Relaxed point defects in ZnIn2SnSb4 (I-42m)

Each is one defect in a periodic cell, named by the atoms that it adds and removes. Nearby atoms may have rearranged, and its site needn't be the most stable one. Unless it was free, the lattice is the bulk crystal's, which may come from another functional.

One interstitial O atom (In12OSb24Sn6Zn6, charge +2), loosely relaxed in r2SCAN:
49
Lattice="3.215 -9.645 -6.4595 3.215 9.645 -6.4595 9.645 -3.215 6.4595" pbc="T T T"
In 6.239 3.103 -9.757
In 6.498 -3.261 -9.679
In 9.838 -0.279 -9.555
Sb 4.775 -4.744 -7.997
Sb 4.704 1.606 -7.973
Sb 8.093 -1.74 -7.94
Sn 6.622 -6.404 -6.653
Zn 3.246 3.219 -6.459
Zn 3.263 -3.204 -6.445
Zn 9.682 -3.232 -6.427
Sn 6.44 0.01 -6.412
Zn 15.35 -2.84 -6.053
Sb 5.336 -8.689 -5.428
Sb 8.203 1.695 -4.962
O 3.534 -8.016 -4.858
Sb 8.174 -4.791 -4.881
Sb 4.773 -1.718 -4.87
Sb 11.2 -1.681 -4.893
Sb 4.78 4.742 -4.937
Sb 14.431 -4.871 -4.783
In 6.578 3.287 -3.342
In 9.709 -6.488 -3.244
In 6.478 -3.256 -3.24
In 12.783 -3.264 -3.167
In 3.319 0.031 -3.193
In 9.69 0.023 -3.25
In 12.811 3.318 -3.169
Sb 4.826 -4.939 -1.679
Sb 5.115 1.573 -1.677
Sb 11.258 -11.129 -1.595
Sb 7.898 -7.905 -1.618
Sb 8.008 -1.545 -1.579
Sb 11.301 -4.951 -1.494
Sb 11.365 1.555 -1.516
Sb 7.99 4.928 -1.545
Sb 1.59 -1.187 -1.263
Zn 6.4 -6.358 -0.074
Zn 6.493 -0.008 -0.062
Sn 9.567 -9.514 0.026
Sn 3.235 -3.2 -0.017
Sn 9.68 -3.188 0.014
Sn 9.605 3.184 -0.015
Sb 7.962 -4.857 1.53
Sb 5.045 -1.614 1.498
Sb 7.984 1.468 1.543
Sb 11.327 -7.873 1.585
Sb 11.413 -1.552 1.565
In 9.758 0.025 3.184
In 6.497 -3.228 3.284

One interstitial O atom (In12OSb24Sn6Zn6, charge -1, atomic moments summing to 0.5 μB), loosely relaxed in r2SCAN:
49
Lattice="3.215 -9.645 -6.4595 3.215 9.645 -6.4595 9.645 -3.215 6.4595" pbc="T T T"
In 6.193 -3.485 -9.958
In 9.593 -0.091 -9.662
In 6.365 3.15 -9.662
Sb 7.978 -1.833 -8.139
Sb 4.742 -4.777 -7.908
Sb 4.658 1.757 -7.874
Zn 9.651 -3.249 -6.588
Sn 6.433 -0.045 -6.521
Zn 9.609 3.179 -6.477
Sn 6.442 -6.453 -6.409
Zn 3.204 -3.221 -6.435
Sb 11.17 -1.755 -4.975
Sb 4.733 -8.151 -4.892
Sb 8.149 -4.739 -4.922
Sb 14.595 -4.572 -4.899
Sb 4.75 -1.696 -4.91
Sb 8.098 1.633 -4.936
Sb 4.915 4.672 -4.919
In 6.44 -3.238 -3.269
In 9.638 -0.068 -3.32
In 9.595 -6.463 -3.22
In 12.873 -3.142 -3.171
In 3.214 -0.054 -3.217
In 6.564 3.215 -3.158
In 9.648 6.437 -3.174
Sb 11.421 -11.194 -1.711
Sb 11.316 1.532 -1.735
Sb 7.916 -8.015 -1.551
Sb 4.899 -4.926 -1.601
Sb 11.333 -4.944 -1.586
Sb 1.5 -1.556 -1.552
Sb 7.958 -1.55 -1.587
Sb 4.871 1.545 -1.589
Sb 8.102 4.82 -1.466
Sn 9.664 -9.698 -0.057
Sn 9.609 -3.283 -0.058
Zn 6.361 -0.039 -0.077
Sn 3.245 -3.227 -0.036
Sn 9.938 2.955 0.332
Zn 12.366 0.481 0.442
Sb 11.328 -8.001 1.529
Sb 7.899 -4.905 1.519
Sb 11.301 -1.69 1.529
Sb 4.896 -1.551 1.548
Sb 7.801 1.51 1.503
O 11.185 1.705 1.598
In 9.845 0.258 2.954
In 9.658 -6.408 3.131
Zn 9.617 -3.104 6.355

One interstitial O atom (In12OSb24Sn6Zn6, charge +1, atomic moments summing to 0.6 μB), loosely relaxed in r2SCAN:
49
Lattice="3.215 -9.645 -6.4595 3.215 9.645 -6.4595 9.645 -3.215 6.4595" pbc="T T T"
In 6.436 -3.228 -9.699
Sb 4.797 -4.734 -7.956
Sb 8.108 -1.67 -8.028
Sb 4.746 1.717 -8.016
Zn 9.664 -3.17 -6.502
Sn 6.456 0.041 -6.48
Sn 6.465 -6.423 -6.428
Zn 3.247 -3.197 -6.436
Zn 3.248 9.594 -6.417
Sb 4.762 4.78 -4.951
Sb 4.767 -8.119 -4.895
Sb 8.25 -4.789 -4.911
Sb 14.539 -4.76 -4.892
Sb 4.886 -1.75 -4.922
Sb 11.185 -1.67 -4.903
Sb 8.141 1.714 -4.916
In 3.297 -0.125 -3.307
In 9.667 0.033 -3.253
In 6.455 3.276 -3.289
In 6.455 -9.654 -3.239
In 3.242 -6.424 -3.229
In 6.552 -3.271 -3.243
In 12.876 -3.191 -3.244
In 9.695 -6.449 -3.125
Sb 4.859 1.606 -1.662
Sb 7.958 5.058 -1.694
Sb 4.955 -4.897 -1.564
Sb 1.575 -1.514 -1.557
Sb 8.016 -1.511 -1.56
Sb 11.312 -11.412 -1.466
Sb 7.976 -7.991 -1.532
Sb 11.389 -4.874 -1.529
Sb 11.319 1.578 -1.539
Zn 6.311 -0.012 -0.219
Sn 9.615 3.382 -0.163
Sn 9.681 -9.637 0.029
Zn 6.471 -6.415 -0.006
Sn 3.259 -3.202 -0.038
Sn 9.695 -3.182 0.016
Zn 12.861 0.048 -0.01
Sb 7.77 1.72 1.228
Sb 8.009 -4.893 1.529
Sb 11.472 -1.595 1.547
Sb 4.928 -1.463 1.488
Sb 11.37 -7.94 1.572
O 9.166 0.47 1.71
In 6.494 -3.134 3.108
In 9.666 -6.42 3.23
In 9.924 -0.295 3.499
